Relaxed surfaces of LaTaSi3 (P63/mmc)

Miller indices refer to the conventional cell with roughly a = 6.2 Å, c = 5.8 Å. A slab's termination, or an adsorbate's site, needn't be the most stable one. Unless it was free, the lattice is the bulk crystal's, which may come from another functional.

A (10-10) slab (4 La, 12 Si and 4 Ta atoms), relaxed in RPBE:
20
Lattice="5.8357 0 0 0 6.2581 0 0 0 25.4722" pbc="T T F"
Si 1.459 0 7.812
La 1.459 3.129 8.388
Si 4.377 1.939 8.918
Si 4.377 4.32 8.918
Ta 2.922 0 9.996
Ta 5.832 0 9.996
Si 1.459 1.898 11.165
Si 1.459 4.36 11.165
La 4.377 3.129 11.846
Si 4.377 0 12.197
Si 1.459 3.129 13.276
La 1.459 0 13.626
Si 4.377 1.231 14.307
Si 4.377 5.027 14.307
Ta 0.004 3.129 15.476
Ta 2.914 3.129 15.476
Si 1.459 1.19 16.554
Si 1.459 5.068 16.554
La 4.377 0 17.084
Si 4.377 3.129 17.66

A (10-10) slab with H added as an adsorbate (1 H, 4 La, 12 Si and 4 Ta atoms), relaxed in RPBE with the first 12 atoms held:
21
Lattice="5.8357 0 0 0 6.2581 0 0 0 25.4722" pbc="T T F"
Si 1.459 0 6.562
La 1.459 3.129 7.138
Si 4.377 1.939 7.668
Si 4.377 4.32 7.668
Ta 2.922 0 8.746
Ta 5.832 0 8.746
Si 1.459 1.898 9.915
Si 1.459 4.36 9.915
La 4.377 3.129 10.596
Si 4.377 0 10.947
Si 1.459 3.129 12.026
La 1.459 0 12.376
Si 4.377 1.217 13.085
Si 4.377 5.014 13.079
Ta 0.019 3.12 14.213
Ta 2.898 3.12 14.213
Si 1.46 1.206 15.329
Si 1.459 5.063 15.293
La 4.377 6.223 15.878
Si 4.377 3.232 16.463
H 4.379 1.987 17.406

A (10-10) slab with H added as an adsorbate (1 H, 4 La, 12 Si and 4 Ta atoms), relaxed in RPBE with the first 12 atoms held:
21
Lattice="5.8357 0 0 0 6.2581 0 0 0 25.4722" pbc="T T F"
Si 1.459 0 6.562
La 1.459 3.129 7.138
Si 4.377 1.939 7.668
Si 4.377 4.32 7.668
Ta 2.922 0 8.746
Ta 5.832 0 8.746
Si 1.459 1.898 9.915
Si 1.459 4.36 9.915
La 4.377 3.129 10.596
Si 4.377 0 10.947
Si 1.459 3.129 12.026
La 1.459 0 12.376
Si 4.378 1.242 13.061
Si 4.378 5.017 13.061
Ta 0.041 3.129 14.258
Ta 2.879 3.129 14.256
Si 1.461 1.178 15.329
Si 1.461 5.081 15.329
La 4.378 0 15.762
Si 4.379 3.129 16.343
H 4.388 3.129 17.859

A (10-10) slab with S added as an adsorbate (4 La, 1 S, 12 Si and 4 Ta atoms), relaxed in RPBE with the first 12 atoms held:
21
Lattice="5.8357 0 0 0 6.2581 0 0 0 25.4722" pbc="T T F"
Si 1.459 0 6.562
La 1.459 3.129 7.138
Si 4.377 1.939 7.668
Si 4.377 4.32 7.668
Ta 2.922 0 8.746
Ta 5.832 0 8.746
Si 1.459 1.898 9.915
Si 1.459 4.36 9.915
La 4.377 3.129 10.596
Si 4.377 0 10.947
Si 1.459 3.129 12.026
La 1.459 0 12.376
Si 4.378 1.219 13.06
Si 4.377 5.04 13.059
Ta 2.934 3.13 14.178
Ta 5.822 3.131 14.179
Si 1.46 1.239 15.276
Si 1.461 5.022 15.277
La 4.382 -0.001 15.888
Si 4.378 3.126 16.344
S 1.469 0.002 17.202

A (10-10) slab with S added as an adsorbate (4 La, 1 S, 12 Si and 4 Ta atoms), relaxed in RPBE with the first 12 atoms held:
21
Lattice="5.8357 0 0 0 6.2581 0 0 0 25.4722" pbc="T T F"
Si 1.459 0 6.562
La 1.459 3.129 7.138
Si 4.377 1.939 7.668
Si 4.377 4.32 7.668
Ta 2.922 0 8.746
Ta 5.832 0 8.746
Si 1.459 1.898 9.915
Si 1.459 4.36 9.915
La 4.377 3.129 10.596
Si 4.377 0 10.947
Si 1.459 3.129 12.026
La 1.459 0 12.376
Si 4.377 1.226 13.08
Si 4.377 5.037 13.089
Ta 0.021 3.136 14.229
Ta 2.898 3.136 14.229
Si 1.459 1.201 15.276
Si 1.459 5.084 15.319
La 4.377 6.249 15.946
Si 4.377 3.014 16.371
S 4.376 1.951 18.139

A (10-10) slab with S added as an adsorbate (4 La, 1 S, 12 Si and 4 Ta atoms), relaxed in RPBE with the first 12 atoms held:
21
Lattice="5.8357 0 0 0 6.2581 0 0 0 25.4722" pbc="T T F"
Si 1.459 0 6.562
La 1.459 3.129 7.138
Si 4.377 1.939 7.668
Si 4.377 4.32 7.668
Ta 2.922 0 8.746
Ta 5.832 0 8.746
Si 1.459 1.898 9.915
Si 1.459 4.36 9.915
La 4.377 3.129 10.596
Si 4.377 0 10.947
Si 1.459 3.129 12.026
La 1.459 0 12.376
Si 4.377 1.228 13.076
Si 4.377 5.03 13.076
Ta 0.03 3.129 14.226
Ta 2.888 3.129 14.227
Si 1.459 1.187 15.32
Si 1.459 5.071 15.32
La 4.376 0 15.895
Si 4.378 3.129 16.344
S 4.38 3.129 18.355
